Relaxed structures: Cmcm Pd3Te2(010) on Pm-3m NdCd(100)

1 cell of Pd3Te2(010) on 2 of NdCd(100), with [100] along [010]; the film is strained by −1.4% and −4.1% in the plane and +3.4% along its normal. The learned potential PET-MAD placed the film on the substrate, for up to three pairs of terminations. DFT then relaxed up to 6 Å on each side of the interface, with the rest of the substrate held and the rest of the film rigid, and the same atoms of each slab alone.

The interface (8 Cd, 8 Nd, 12 Pd and 8 Te atoms), relaxed in r2SCAN+rVV10:
36
Lattice="3.8227 0 0 0 7.6454 0 0 0 43.2" pbc="T T F"
Cd 1.917 1.904 7.512
Cd 1.917 5.727 7.512
Nd 0.003 3.816 9.421
Nd 0.003 7.639 9.421
Cd 1.918 1.912 11.448
Cd 1.918 5.735 11.448
Nd 0 0 13.474
Nd 0 3.823 13.474
Cd 1.911 1.911 15.385
Cd 1.911 5.734 15.385
Nd 0 3.867 17.239
Nd 0 7.571 17.408
Cd 1.912 1.91 19.141
Cd 1.912 6.7 19.996
Nd 0.001 4.245 20.812
Te 1.912 2.221 22.158
Pd 1.912 5.319 22.808
Nd 0.001 7.502 22.818
Pd 0.001 3.249 23.821
Pd 1.913 7.071 25.305
Te 0.001 5.223 25.459
Te 0.001 1.307 25.711
Pd 1.913 3.298 26.168
Pd 1.913 0.831 27.816
Pd 1.913 5.688 27.835
Te 1.913 3.268 28.876
Te 0.001 7.092 29.086
Pd 0.001 4.664 30.15
Pd 0.003 1.873 30.151
Pd 3.807 7.093 31.716
Te 1.9 1.393 32.424
Te 1.9 5.143 32.424
Pd 3.809 3.268 32.647
Pd 3.812 0.807 34.23
Pd 3.812 5.736 34.227
Te 1.902 7.091 35.636

The slab of Pm-3m NdCd(100) alone (8 Cd and 8 Nd atoms), relaxed in r2SCAN+rVV10:
16
Lattice="3.8227 0 0 0 7.6454 0 0 0 26.88" pbc="T T F"
Cd 1.917 1.904 6.535
Cd 1.917 5.727 6.535
Nd 0.003 3.816 8.444
Nd 0.003 7.639 8.444
Cd 1.918 1.912 10.472
Cd 1.918 5.735 10.472
Nd 0 0 12.497
Nd 0 3.823 12.497
Cd 1.911 1.911 14.408
Cd 1.911 5.734 14.408
Nd 3.822 0.001 16.344
Nd 3.822 3.824 16.344
Cd 1.911 1.913 18.364
Cd 1.911 5.736 18.364
Nd 3.822 0.003 20.125
Nd 3.822 3.825 20.125

The strained slab of Cmcm Pd3Te2(010) alone (12 Pd and 8 Te atoms), relaxed in r2SCAN+rVV10:
20
Lattice="3.8227 0 0 0 7.6454 0 0 0 26.88" pbc="T T F"
Te 0 3.275 6.715
Pd 1.911 1.916 8.127
Pd 1.911 4.634 8.127
Pd 1.909 7.098 9.709
Te 3.821 1.34 9.945
Te 3.821 5.211 9.945
Pd 1.908 3.276 10.69
Pd 1.918 0.842 12.281
Pd 1.918 5.709 12.282
Te 1.918 3.275 13.338
Te 0.005 7.099 13.548
Pd 0.007 1.88 14.613
Pd 0.006 4.671 14.612
Pd 3.811 7.1 16.178
Te 1.904 1.4 16.886
Te 1.904 5.15 16.886
Pd 3.814 3.275 17.109
Pd 3.817 0.814 18.691
Pd 3.817 5.743 18.689
Te 1.907 7.098 20.098

The interface (8 Cd, 8 Nd, 12 Pd and 8 Te atoms), relaxed in r2SCAN+rVV10:
36
Lattice="3.8227 0 0 0 7.6454 0 0 0 40.32" pbc="T T F"
Cd 1.917 1.904 6.657
Cd 1.917 5.727 6.657
Nd 0.003 3.816 8.567
Nd 0.003 7.639 8.567
Cd 1.918 1.912 10.594
Cd 1.918 5.735 10.594
Nd 0 0 12.619
Nd 0 3.823 12.619
Cd 1.911 1.911 14.531
Cd 1.911 5.734 14.531
Nd 0.003 3.836 16.444
Nd 3.816 0.005 16.499
Cd 1.911 2.122 18.419
Cd 1.912 5.429 18.598
Nd 0.001 7.635 20.08
Nd 3.82 3.725 20.695
Pd 1.91 5.938 21.489
Pd 1.909 1.179 22.03
Te 1.907 3.572 23.235
Te 3.821 7.238 23.292
Pd 3.817 2.035 24.501
Pd 3.818 4.864 24.646
Pd 3.822 7.296 26.111
Te 1.909 1.553 26.576
Te 1.91 5.389 26.65
Pd 3.822 3.455 27.132
Pd 3.814 1.054 28.692
Pd 0 5.905 28.693
Te 3.82 3.478 29.836
Te 1.909 7.304 29.971
Pd 1.91 2.061 31.129
Pd 1.907 4.9 31.122
Pd 1.917 7.304 32.631
Te 0.003 1.559 33.294
Te 0.005 5.399 33.278
Pd 1.915 3.48 33.462

The strained slab of Cmcm Pd3Te2(010) alone (12 Pd and 8 Te atoms), relaxed in r2SCAN+rVV10:
20
Lattice="3.8227 0 0 0 7.6454 0 0 0 25.6" pbc="T T F"
Pd 1.901 1.081 7.212
Pd 1.901 5.945 7.21
Te 1.896 3.513 7.988
Te 3.812 7.335 8.219
Pd 3.807 2.122 9.386
Pd 3.808 4.902 9.386
Pd 3.812 7.334 10.978
Te 1.9 1.61 11.458
Te 1.9 5.413 11.457
Pd 3.811 3.511 11.969
Pd 3.804 1.086 13.542
Pd 3.812 5.937 13.544
Te 3.81 3.51 14.686
Te 1.898 7.336 14.821
Pd 1.9 2.093 15.979
Pd 1.897 4.932 15.973
Pd 1.907 7.336 17.481
Te 3.815 1.591 18.144
Te 3.817 5.431 18.128
Pd 1.904 3.512 18.312

The interface (8 Cd, 8 Nd, 12 Pd and 8 Te atoms), relaxed in r2SCAN+rVV10:
36
Lattice="3.8227 0 0 0 7.6454 0 0 0 40.96" pbc="T T F"
Cd 1.917 1.904 6.716
Cd 1.917 5.727 6.716
Nd 0.003 3.816 8.625
Nd 0.003 7.639 8.625
Cd 1.918 1.912 10.652
Cd 1.918 5.735 10.652
Nd 0 0 12.677
Nd 0 3.823 12.677
Cd 1.911 1.911 14.589
Cd 1.911 5.734 14.589
Nd 3.821 0.019 16.567
Nd 3.821 3.82 16.557
Cd 1.909 5.762 18.485
Cd 1.909 1.901 18.604
Nd 3.818 3.868 20.51
Nd 3.819 7.609 20.625
Pd 1.907 1.948 21.439
Te 3.814 5.695 23.12
Te 3.816 1.954 23.464
Pd 1.904 7.632 23.543
Pd 1.902 5.131 25.108
Pd 1.903 2.385 25.534
Te 1.901 7.565 26.476
Te 3.814 3.951 26.618
Pd 3.813 1.489 27.76
Pd 3.812 6.353 27.842
Pd 3.816 3.928 29.359
Te 1.905 2.025 29.873
Te 1.904 5.829 29.875
Pd 3.816 0.106 30.354
Pd 3.81 2.558 31.909
Pd 3.808 5.299 31.911
Te 0.002 0.105 33.055
Te 1.896 3.931 33.354
Pd 1.914 1.481 34.047
Pd 1.913 6.379 34.054

The strained slab of Cmcm Pd3Te2(010) alone (12 Pd and 8 Te atoms), relaxed in r2SCAN+rVV10:
20
Lattice="3.8227 0 0 0 7.6454 0 0 0 25.6" pbc="T T F"
Te 0.417 2.032 7.301
Te 0.416 5.905 7.302
Pd 2.389 3.968 7.366
Pd 2.392 0.145 8.081
Pd 1.655 2.518 9.64
Pd 1.655 5.418 9.64
Te 1.998 0.145 10.759
Te 3.615 3.968 10.892
Pd 0.072 1.536 12.063
Pd 0.073 6.401 12.064
Pd 3.814 3.969 13.612
Te 1.903 2.066 14.127
Te 1.902 5.87 14.129
Pd 3.814 0.147 14.608
Pd 3.808 2.599 16.163
Pd 3.806 5.34 16.165
Te 0 0.146 17.309
Te 1.894 3.972 17.608
Pd 1.912 1.522 18.3
Pd 1.911 6.42 18.308
